Relaxed structures from a DFT study of these cases:
- W on Ga's site with added H near the interface of amorphous HfO2 on amorphous InGa3Zn2O8
- W on Ga's site near the interface of amorphous HfO2 on amorphous InGa3Zn2O8

They can include metastable forms and reference structures, such as a clean host or a free molecule. Learned potentials proposed many of the starting structures, and made any amorphous part.

A periodic cell (Ga29HHf40In10O160WZn20, charge +4), relaxed in r2SCAN:
261
Lattice="11 0 0 0 11 0 0 0 25.96" pbc="T T T"
O 6.365 8.403 0.015
Ga 0.911 4.934 0.185
O 0.659 1.416 0.436
Ga 1.87 9.387 0.543
O 4.404 10.951 0.648
O 4.58 5.758 0.749
O 0.612 8.067 0.826
Zn 4.881 1.854 0.936
O 3.495 8.467 0.917
O 10.319 5.869 0.964
In 9.752 2.449 1.056
O 7.764 9.951 1.368
O 1.881 5.593 1.674
O 7.264 5.863 1.738
Zn 7.355 0.839 1.785
Zn 7.168 7.959 1.787
In 9.848 9.819 1.875
O 1.068 10.372 1.938
Zn 5.781 4.562 2.026
O 3.241 1.969 2.082
Ga 4.594 9.76 2.095
Ga 1.461 1.309 2.156
O 6.252 2.607 2.175
Zn 2.738 3.844 2.282
Ga 0.519 6.82 2.302
In 3.516 6.799 2.431
O 9.144 7.791 2.37
O 9.432 0.869 2.47
O 0.85 3.127 2.535
O 8.938 3.671 2.543
Ga 8.98 5.54 2.549
O 5.335 8.07 2.834
O 5.848 0.034 3.008
O 1.728 7.867 3.233
O 4.207 4.747 3.285
O 3.417 10.186 3.458
Zn 4.164 1.051 3.629
Zn 7.575 2.876 3.64
O 10.659 5.77 3.586
Ga 1.593 9.696 3.706
Ga 0.403 4.133 4.032
O 1.209 0.723 4.054
O 10.313 9.643 4.111
O 8.229 5.995 4.315
In 10.103 0.814 4.495
In 9.086 7.902 4.507
Ga 6.759 10.568 4.51
O 3.67 6.87 4.692
Ga 5.536 7.764 4.689
O 7.136 8.811 4.777
O 8.011 0.943 4.907
O 10.367 2.945 5.029
O 1.866 4.607 5.123
Ga 3.687 4.991 5.067
O 3.719 2.036 5.169
O 6.75 3.487 5.235
Ga 7.358 5.149 5.649
O 1.731 9.361 5.59
O 5.895 6.258 5.713
In 2.013 1.154 5.946
Ga 2.795 7.942 5.907
O 5.846 0.164 6.018
Zn 5.11 2.823 6.17
O 4.589 8.597 6.32
O 9.782 7.797 6.484
Zn 0.002 9.299 6.457
O 10.842 0.321 6.556
Ga 7.402 1.143 6.689
Ga 10.522 3.219 6.821
O 4.037 4.413 6.88
Zn 1.782 4.974 7.12
Ga 4.732 10.254 7.142
O 1.246 2.617 7.263
O 2.154 6.994 7.339
O 3.068 0.01 7.41
O 10.839 4.92 7.373
O 8.152 5.183 7.36
Zn 5.512 7.085 7.382
Ga 9.664 6.316 7.536
O 6.291 2.267 7.638
O 9.093 2.259 7.552
O 8.243 10.691 7.607
Ga 9.837 0.552 8.111
O 6.986 7.654 8.442
O 0.399 9.56 8.495
Ga 7.365 9.405 8.641
In 7.726 3.518 8.684
Ga 4.297 4.4 8.833
Ga 2.151 10.12 8.766
O 5.69 10.301 8.759
Zn 1.944 2.222 8.946
O 4.55 6.367 8.91
Ga 2.806 7.025 9.077
O 2.416 5.034 9.228
Zn 5.488 1.306 9.322
O 3.896 2.594 9.303
O 10.164 6.897 9.283
O 3.434 8.89 9.253
O 6.078 4.44 9.736
Ga 10.38 8.701 9.753
O 9.882 0.757 9.934
O 2.093 0.475 9.983
O 8.643 9.277 10.008
O 7.221 1.828 10.055
In 6.254 6.569 10.214
O 8.838 4.065 10.508
O 0.965 2.751 10.601
O 1.755 7.361 10.619
Ga 4.559 9.662 10.634
Ga 9.557 5.785 10.674
Ga 1.667 4.432 10.827
Zn 0.506 0.534 11.026
Ga 8.335 0.738 11.016
O 4.861 0.429 11.098
O 8.13 6.779 11.201
O 6.011 8.617 11.172
O 0.287 9.411 11.344
In 3.316 1.798 11.355
Zn 7.038 3.358 11.45
O 0.111 5.185 11.532
O 3.226 3.896 11.735
Ga 7.874 8.627 11.746
O 5.003 6.301 11.945
O 3.182 9.229 12.018
In 10.088 3.066 12.093
H 3.418 6.57 12.244
W 1.49 8.236 12.203
O 8.195 10.392 12.27
O 8.113 1.94 12.522
O 10.753 1.122 12.672
Ga 4.526 4.704 12.694
O 2.608 6.569 12.838
O 0.055 7.336 12.915
O 5.933 3.565 12.992
O 2.537 0.973 13.058
Zn 5.752 7.645 13.152
O 0.93 3.539 13.402
O 7.604 8.029 13.493
Zn 9.658 10.781 13.509
O 9.425 4.461 13.582
Hf 0.229 5.422 13.723
Zn 3.248 10.256 13.712
O 1.926 8.606 14.109
Hf 6.861 1.213 14.156
Hf 1.147 1.763 14.293
O 4.347 5.258 14.501
Zn 8.392 6.871 14.751
O 4.881 8.118 14.794
O 8.324 0.058 14.932
Hf 3.203 7.002 14.879
O 5.096 2.046 14.974
O 0.168 10.924 15.123
O 10.281 2.343 15.248
Hf 5.81 3.984 15.204
O 1.594 5.753 15.205
O 5.785 10.678 15.17
O 7.582 2.676 15.276
O 10.069 5.93 15.446
O 7.291 5.325 15.491
O 2.902 10.654 15.542
Hf 9.128 4.048 15.697
O 2.282 2.43 15.761
Hf 9.566 0.81 16.255
O 7.854 7.86 16.344
Hf 4.417 0.752 16.398
Hf 6.141 8.982 16.371
Hf 1.262 9.604 16.37
O 2.519 7.809 16.64
O 10.825 8.085 16.754
O 0.016 4.059 17.003
Hf 0.619 6.213 16.984
O 5.427 4.129 17.113
Hf 1.871 3.154 17.512
O 5.379 7.365 17.475
O 8.463 4.445 17.577
O 4.779 9.919 17.611
O 10.308 10.418 17.561
O 5.971 1.299 17.671
Hf 6.846 5.825 17.775
O 7.489 9.909 17.838
O 9.336 1.87 17.946
Hf 9.081 8.568 17.857
O 3.515 1.969 18.036
O 2.212 5.117 17.954
O 2.141 10.194 17.995
Hf 3.608 8.247 18.443
O 0.924 1.756 18.586
Hf 5.368 2.971 18.844
O 10.725 5.86 18.832
O 8.182 6.97 18.791
Hf 9.995 3.727 18.859
O 1.649 7.72 19.097
Hf 6.57 0.168 19.331
Hf 10.213 0.534 19.325
O 6.084 4.958 19.401
Hf 2.766 0.532 19.48
O 10.104 8.524 19.622
O 3.838 6.613 19.673
O 7.021 2.236 19.834
Hf 1.793 5.806 19.917
O 4.745 1.035 20.062
O 0.825 3.963 20.129
O 3.462 9.577 20.081
O 8.826 4.607 20.181
O 8.477 10.912 20.172
O 0.861 10.863 20.31
O 4.261 3.534 20.442
O 9.914 2.215 20.497
Hf 9.468 6.547 20.469
Hf 0.896 8.851 20.648
O 6.245 9.854 20.951
O 2.426 1.743 21.149
Hf 4.778 5.433 21.151
O 0.408 6.827 21.304
Hf 7.713 3.354 21.383
O 8.13 7.751 21.388
Hf 0.627 2.468 21.552
O 2.686 5.652 21.722
Hf 4.463 9.121 21.88
Hf 8.167 9.7 21.874
Hf 4.292 2.11 22.043
O 6.661 4.967 21.98
O 5.363 7.255 22.035
O 10.319 9.537 22.004
O 2.361 8.483 22.114
O 9.143 5.665 22.422
O 4.267 0.039 22.531
O 6.305 2.215 22.523
O 4.287 4.055 22.904
O 8.777 2.87 23.019
Hf 7.284 6.717 22.964
O 0.561 3.606 23.146
Hf 1.711 6.815 23.099
O 0.476 1.041 23.241
O 7.276 8.756 23.536
O 8.73 10.84 23.542
Hf 10.733 10.247 23.806
Hf 9.684 4.479 23.952
O 0.412 8.28 23.988
O 4.323 8.977 24.029
O 3.236 1.801 24.055
Hf 7.182 2.218 24.436
O 3.172 6.392 24.411
O 0.374 5.862 24.521
O 5.865 5.994 24.489
Hf 3.98 10.92 24.563
O 6.123 0.355 24.675
Hf 1.328 2.24 24.697
O 8.591 6.519 24.702
Hf 4.209 4.514 24.8
O 1.952 10.39 24.976
O 8.111 3.922 25.171
Hf 7.551 10.012 25.197
O 5.5 3.041 25.413
Hf 10.257 7.426 25.406
Hf 4.703 7.504 25.358
O 10.749 3.548 25.547
O 9.664 9.457 25.535
O 2.402 3.872 25.568
Zn 7.269 5.516 25.83
O 8.241 1.254 25.926

A periodic cell (Ga29HHf40In10O160WZn20, charge +4), relaxed in r2SCAN:
261
Lattice="11 0 0 0 11 0 0 0 25.96" pbc="T T T"
O 6.367 8.399 0.018
Ga 0.906 4.932 0.214
O 0.65 1.423 0.439
Ga 1.876 9.383 0.545
O 4.411 10.966 0.649
O 4.582 5.762 0.752
O 0.644 8.042 0.802
Zn 4.879 1.87 0.946
O 3.508 8.478 0.917
In 9.717 2.466 1.041
O 10.314 5.866 0.981
O 7.752 9.961 1.374
O 1.889 5.609 1.687
O 7.278 5.882 1.741
Zn 7.344 0.851 1.788
Zn 7.181 7.97 1.787
In 9.846 9.851 1.873
O 1.064 10.377 1.923
Zn 5.795 4.582 2.037
Ga 1.461 1.34 2.145
O 3.246 1.99 2.083
Ga 4.614 9.779 2.094
O 6.255 2.629 2.176
Zn 2.757 3.866 2.305
Ga 0.524 6.841 2.307
In 3.524 6.822 2.432
O 9.173 7.824 2.352
O 9.43 0.89 2.455
O 0.862 3.166 2.528
O 8.932 3.674 2.551
Ga 8.988 5.537 2.559
O 5.357 8.095 2.822
O 5.854 0.062 3.016
O 1.732 7.892 3.233
O 4.231 4.775 3.289
O 3.427 10.207 3.444
Zn 4.164 1.071 3.635
O 10.663 5.798 3.594
Zn 7.571 2.878 3.654
Ga 1.603 9.728 3.686
O 1.22 0.763 4.021
Ga 0.432 4.173 4.032
O 10.316 9.684 4.116
O 8.228 6.016 4.308
In 10.119 0.871 4.471
In 9.089 7.93 4.485
Ga 6.778 10.621 4.519
O 3.705 6.918 4.676
Ga 5.562 7.804 4.677
O 7.153 8.861 4.774
O 8.027 1.013 4.873
O 10.387 2.997 5.028
O 1.9 4.658 5.109
Ga 3.725 5.037 5.068
O 3.733 2.061 5.176
O 6.774 3.493 5.269
O 1.758 9.421 5.563
Ga 7.374 5.167 5.662
O 5.927 6.304 5.707
In 2.001 1.21 5.927
Ga 2.831 8.009 5.874
O 5.879 0.251 6.017
Zn 5.127 2.829 6.201
O 4.625 8.662 6.302
Zn 0.008 9.359 6.382
O 10.876 0.396 6.505
O 9.783 7.858 6.452
Ga 7.464 1.254 6.669
Ga 10.524 3.299 6.82
O 4.093 4.452 6.848
Zn 1.802 5.043 7.099
Ga 4.736 10.332 7.108
O 1.25 2.687 7.245
O 10.864 5.005 7.345
O 2.198 7.064 7.303
O 3.074 0.071 7.388
O 8.176 5.213 7.358
Zn 5.591 7.152 7.37
Ga 9.656 6.373 7.494
O 8.293 10.764 7.536
O 9.115 2.312 7.55
O 6.341 2.304 7.692
Ga 9.897 0.611 8.082
O 7.064 7.72 8.443
O 0.415 9.635 8.408
Ga 7.36 9.496 8.548
O 5.699 10.36 8.727
In 7.773 3.548 8.79
Ga 4.371 4.456 8.782
Ga 2.161 10.185 8.751
Zn 2 2.274 8.895
O 4.621 6.463 8.89
Ga 2.891 7.106 9.016
O 2.493 5.094 9.14
O 10.157 7.037 9.217
Zn 5.541 1.344 9.299
O 3.939 2.644 9.261
O 3.459 8.977 9.257
O 6.096 4.502 9.642
Ga 10.351 8.828 9.65
O 10.027 0.789 9.911
O 8.587 9.527 9.948
O 2.08 0.544 9.951
O 7.409 1.732 10.12
In 6.338 6.589 10.206
O 9.098 4.157 10.316
O 1.103 2.861 10.588
Ga 9.666 5.886 10.603
O 1.849 7.34 10.565
Ga 4.599 9.716 10.644
Ga 1.795 4.572 10.769
Ga 8.513 0.366 10.978
O 4.815 0.519 11.049
Zn 0.593 0.542 11.144
O 8.234 6.85 11.194
O 6.111 8.772 11.246
O 0.331 9.373 11.24
In 3.275 1.89 11.316
O 0.219 5.287 11.483
Zn 6.695 2.559 11.67
O 3.308 3.979 11.674
In 10.282 3.213 11.831
H 10.443 9.521 11.797
O 5.184 6.383 11.936
Ga 7.946 8.559 11.889
O 3.213 9.18 12.029
O 9.173 9.923 12.213
W 1.676 7.954 12.266
O 7.501 0.939 12.565
O 10.546 1.284 12.62
Ga 4.566 4.851 12.628
O 2.307 0.942 12.905
O 2.439 6.399 12.911
O 0.012 7.441 12.87
O 5.867 3.553 12.969
Zn 5.671 7.748 13.176
O 1.02 3.62 13.386
O 9.513 4.408 13.479
O 7.52 8.105 13.611
Zn 3.092 10.295 13.635
Hf 0.267 5.485 13.704
Zn 9.733 10.818 13.741
O 1.969 8.551 14.156
Hf 1.079 1.864 14.258
Hf 6.781 0.979 14.424
O 4.34 5.22 14.474
Zn 8.339 6.87 14.77
Hf 3.187 6.937 14.902
O 4.878 8.016 14.895
O 5.026 1.958 15.067
O 0.193 10.934 15.129
O 8.343 10.916 15.14
O 10.263 2.334 15.248
O 7.579 2.636 15.227
Hf 5.788 3.907 15.156
O 1.574 5.7 15.274
O 5.701 10.543 15.322
O 7.282 5.258 15.393
O 10.043 5.937 15.385
O 2.908 10.595 15.482
Hf 9.095 4.051 15.607
O 2.236 2.349 15.768
Hf 9.603 0.818 16.343
O 7.788 7.704 16.45
Hf 1.285 9.574 16.351
Hf 4.304 0.679 16.492
Hf 6.102 8.876 16.478
O 2.509 7.777 16.674
O 10.804 8.078 16.748
O 10.994 4.057 16.988
Hf 0.587 6.198 17.002
O 5.465 4.099 17.09
Hf 1.832 3.142 17.506
O 8.469 4.434 17.523
O 5.323 7.295 17.552
O 10.305 10.404 17.611
O 5.936 1.256 17.682
O 4.768 9.866 17.736
Hf 6.856 5.785 17.764
Hf 9.069 8.526 17.891
O 7.465 9.829 17.895
O 2.165 10.284 17.93
O 9.263 1.843 18.005
O 2.182 5.095 17.983
O 3.478 1.969 18.066
Hf 3.58 8.197 18.485
O 0.832 1.799 18.584
Hf 5.358 2.96 18.837
Hf 9.978 3.702 18.845
O 10.698 5.845 18.841
O 8.166 6.93 18.84
O 1.612 7.714 19.105
Hf 6.52 0.125 19.342
Hf 10.165 0.507 19.384
O 6.06 4.94 19.395
Hf 2.742 0.515 19.518
O 10.084 8.508 19.643
O 3.796 6.589 19.717
O 6.983 2.21 19.844
Hf 1.758 5.789 19.942
O 4.709 1 20.081
O 3.37 9.555 20.114
O 0.775 3.966 20.16
O 8.795 4.573 20.16
O 8.426 10.896 20.199
O 0.846 10.847 20.299
O 4.255 3.51 20.449
O 9.877 2.197 20.539
Hf 9.445 6.513 20.484
Hf 0.886 8.835 20.677
O 6.206 9.819 20.974
O 2.395 1.75 21.16
Hf 4.762 5.403 21.168
O 0.389 6.816 21.319
Hf 7.704 3.327 21.386
O 8.126 7.735 21.41
Hf 0.597 2.475 21.574
O 2.653 5.616 21.745
Hf 4.429 9.098 21.904
Hf 8.14 9.679 21.893
O 6.651 4.947 21.98
O 10.305 9.552 22.001
Hf 4.276 2.098 22.052
O 5.342 7.233 22.052
O 2.338 8.457 22.149
O 9.124 5.626 22.416
O 4.23 0.027 22.535
O 6.287 2.198 22.527
O 4.28 4.048 22.912
O 8.751 2.866 23.045
Hf 7.268 6.697 22.97
Hf 1.688 6.785 23.12
O 0.544 3.612 23.164
O 0.46 1.042 23.255
O 7.268 8.736 23.555
O 8.718 10.825 23.552
Hf 10.719 10.243 23.815
Hf 9.666 4.479 23.976
O 0.373 8.268 23.982
O 4.319 8.975 24.038
O 3.228 1.802 24.063
Hf 7.166 2.211 24.441
O 3.17 6.39 24.419
O 0.362 5.857 24.545
O 5.865 5.981 24.498
Hf 3.969 10.919 24.57
O 6.113 0.347 24.664
Hf 1.32 2.246 24.706
O 8.595 6.484 24.697
Hf 4.199 4.513 24.809
O 1.946 10.382 24.975
O 8.115 3.897 25.217
Hf 7.54 10.013 25.207
O 5.492 3.041 25.413
Hf 10.243 7.426 25.425
Hf 4.706 7.499 25.365
O 10.746 3.55 25.558
O 2.395 3.876 25.576
O 9.659 9.458 25.552
Zn 7.265 5.503 25.84
O 8.225 1.238 25.923

A periodic cell (Ga29HHf40In10O160WZn20, charge +4), relaxed in r2SCAN:
261
Lattice="11 0 0 0 11 0 0 0 25.96" pbc="T T T"
O 6.387 8.437 0.042
Ga 0.94 4.998 0.164
O 0.688 1.474 0.443
Ga 1.9 9.444 0.569
O 4.439 10.994 0.65
O 4.605 5.81 0.726
O 0.655 8.107 0.817
O 10.352 5.934 0.942
O 3.524 8.516 0.914
Zn 4.905 1.903 0.95
In 9.787 2.491 1.067
O 7.778 10.002 1.393
O 1.915 5.639 1.655
O 7.288 5.912 1.741
Zn 7.377 0.896 1.814
Zn 7.186 8.004 1.826
In 9.857 9.86 1.917
Zn 5.805 4.61 2.031
O 1.08 10.422 1.958
O 3.259 2.006 2.09
Ga 4.621 9.813 2.109
Ga 1.474 1.355 2.186
O 6.292 2.663 2.154
Zn 2.747 3.885 2.275
Ga 0.564 6.865 2.298
In 3.55 6.841 2.44
O 9.158 7.823 2.403
O 9.452 0.923 2.5
O 8.984 3.742 2.524
O 0.875 3.169 2.567
Ga 9.014 5.614 2.563
O 5.353 8.122 2.844
O 5.859 0.098 3.038
O 1.768 7.916 3.23
O 4.214 4.782 3.273
O 3.429 10.215 3.465
Zn 7.633 2.951 3.617
O 10.712 5.814 3.577
Zn 4.135 1.076 3.66
Ga 1.597 9.746 3.737
O 1.242 0.776 4.096
Ga 0.416 4.174 4.068
O 10.336 9.679 4.114
O 8.294 6.021 4.339
In 10.139 0.85 4.538
Ga 6.788 10.642 4.536
In 9.11 7.942 4.56
O 3.71 6.885 4.703
Ga 5.563 7.838 4.705
O 7.167 8.881 4.76
O 8.059 0.976 4.961
O 10.364 2.994 5.057
Ga 3.706 4.995 5.071
O 3.735 2.041 5.217
O 6.773 3.542 5.176
O 1.883 4.624 5.179
O 1.713 9.372 5.601
Ga 7.381 5.18 5.659
O 6 6.378 5.725
Ga 2.809 7.975 5.878
In 1.993 1.276 6.034
O 5.9 0.205 6.07
Zn 5.203 2.804 6.141
O 4.59 8.649 6.326
Zn 0.011 9.334 6.528
O 10.863 0.353 6.597
O 9.757 7.854 6.566
Ga 7.512 1.162 6.761
O 4.237 4.443 6.788
Ga 10.479 3.29 6.857
Zn 1.725 5.086 7.143
Ga 4.707 10.32 7.108
O 10.792 5.016 7.347
O 2.122 7.084 7.325
O 3.042 0.033 7.433
O 1.152 2.643 7.364
O 8.126 5.181 7.383
Zn 5.587 7.116 7.405
O 6.371 2.295 7.641
O 9.129 2.271 7.649
Ga 9.575 6.359 7.626
O 8.315 10.721 7.695
Ga 9.939 0.559 8.247
O 7.033 7.686 8.524
O 0.259 9.714 8.607
Ga 4.326 4.33 8.718
Ga 7.434 9.425 8.701
In 7.752 3.546 8.778
O 5.683 10.274 8.755
Ga 2.031 10.366 8.825
O 4.501 6.484 8.866
O 2.491 4.729 9.016
Ga 2.833 7.22 9.014
O 3.916 2.503 9.243
Zn 1.688 2.751 9.175
Zn 5.521 1.4 9.314
O 9.902 6.916 9.406
O 3.211 9.068 9.432
O 6.029 4.473 9.588
Ga 10.251 8.683 9.832
O 1.811 0.77 9.997
O 9.94 0.879 10.105
O 7.238 1.788 10.112
In 6.161 6.524 10.249
O 8.604 9.533 10.162
O 1.759 6.827 10.435
Ga 4.72 9.716 10.373
O 0.614 3.601 10.673
O 8.743 4.187 10.675
Ga 1.924 4.935 10.863
Ga 8.285 0.516 11.024
Ga 9.355 5.929 10.971
O 4.799 0.355 11.129
Zn 0.488 0.099 11.211
O 5.765 8.513 11.231
In 3.31 1.765 11.265
O 0.371 9.01 11.314
O 7.863 6.883 11.425
Zn 7.161 3.244 11.607
O 3.212 3.779 11.664
O 4.858 6.052 11.834
In 10.146 2.8 12.047
O 10.658 6.393 12.194
W 1.526 7.77 12.275
Ga 7.49 8.536 12.284
O 3.061 8.737 12.333
O 7.578 10.413 12.405
O 8.21 1.785 12.524
Ga 4.451 4.56 12.721
O 2.051 5.966 12.667
O 10.691 0.761 12.785
O 2.49 0.799 12.904
Zn 4.856 7.591 12.906
O 5.871 3.368 12.995
H 9.854 7.804 12.966
O 9.188 8.382 13.39
O 0.938 3.251 13.498
O 9.539 4.201 13.551
Zn 3.621 10.341 13.586
Zn 9.723 10.231 13.655
Hf 0.387 5.175 13.762
O 6.689 7.82 13.842
O 0.951 8.064 13.903
Hf 6.889 0.756 13.98
Hf 1.139 1.387 14.321
O 5.44 10.213 14.39
O 4.296 4.781 14.577
Zn 8.28 6.878 14.745
O 4.179 7.587 14.739
O 8.184 10.714 15.024
O 5.169 1.633 15.08
Hf 5.924 3.578 15.142
O 7.663 2.388 15.233
O 0.004 10.697 15.154
O 1.671 5.55 15.314
O 10.066 5.859 15.332
O 2.633 10.519 15.279
O 10.308 2.124 15.358
O 7.302 5.117 15.379
Hf 9.136 3.87 15.573
Hf 5.771 8.522 15.626
O 2.311 2.09 15.834
Hf 3.555 6.105 15.921
Hf 9.408 0.662 16.321
O 7.571 7.782 16.429
Hf 1.188 9.578 16.442
Hf 4.133 0.583 16.505
O 2.303 7.735 16.729
O 10.629 8.09 16.728
Hf 0.471 6.243 16.857
O 0.008 4.042 16.954
O 5.343 4.042 17.004
O 5.073 6.97 17.094
O 4.78 9.63 17.063
Hf 1.819 3.119 17.429
O 8.486 4.414 17.494
Hf 6.915 5.753 17.63
O 10.547 10.472 17.589
O 5.758 1.084 17.759
O 2.325 5.146 17.804
O 2.431 10.423 17.831
Hf 8.973 8.591 17.863
O 9.307 1.851 17.975
O 7.984 10.325 18.047
O 3.47 2.011 18.099
Hf 3.571 8.352 18.384
O 0.863 1.891 18.639
Hf 5.308 2.984 18.82
Hf 10.025 3.702 18.808
O 10.775 5.929 18.769
O 8.129 6.958 18.773
O 1.661 7.93 19.168
Hf 10.138 0.531 19.339
O 6.033 5 19.261
Hf 6.678 0.303 19.457
Hf 2.8 0.601 19.553
O 3.846 6.709 19.561
O 10.006 8.596 19.623
O 7.027 2.345 19.778
Hf 1.799 5.919 19.828
O 3.687 9.69 19.961
O 0.849 4.083 20.115
O 8.827 4.628 20.082
O 4.769 1.155 20.156
O 0.893 10.852 20.211
O 4.243 3.611 20.412
Hf 9.441 6.549 20.433
O 8.503 0.144 20.477
O 9.941 2.293 20.494
Hf 0.773 8.896 20.725
O 6.301 9.911 20.97
Hf 4.793 5.502 21.055
O 2.421 1.804 21.188
O 0.377 6.856 21.283
Hf 7.771 3.414 21.384
O 8.183 7.784 21.418
Hf 0.642 2.594 21.529
O 2.701 5.761 21.627
O 6.656 5.023 21.883
Hf 4.493 9.181 21.856
O 5.38 7.31 21.986
O 2.384 8.561 22.034
Hf 8.187 9.744 21.957
Hf 4.315 2.187 22.055
O 10.316 9.612 22.063
O 9.103 5.603 22.358
O 4.275 0.091 22.525
O 6.335 2.287 22.504
O 4.294 4.143 22.873
Hf 7.284 6.739 22.943
O 8.802 2.901 23.035
O 0.584 3.681 23.147
Hf 1.752 6.876 23.07
O 0.484 1.107 23.247
O 7.284 8.775 23.574
O 8.749 10.884 23.618
Hf 10.767 10.326 23.869
Hf 9.695 4.531 23.961
O 0.463 8.348 23.975
O 4.341 9.023 24.014
O 3.263 1.854 24.06
Hf 7.213 2.254 24.438
O 3.202 6.45 24.372
O 0.408 5.922 24.487
O 5.896 6.045 24.471
Hf 4.004 10.966 24.563
O 6.145 0.391 24.664
Hf 1.352 2.297 24.696
O 8.649 6.539 24.65
Hf 4.241 4.562 24.783
O 1.967 10.448 24.993
O 8.114 3.975 25.162
Hf 7.564 10.055 25.237
O 5.513 3.078 25.39
Hf 10.299 7.478 25.395
Hf 4.727 7.556 25.36
O 10.771 3.604 25.546
O 2.427 3.936 25.544
O 9.693 9.493 25.569
Zn 7.304 5.585 25.83
O 8.255 1.307 25.948
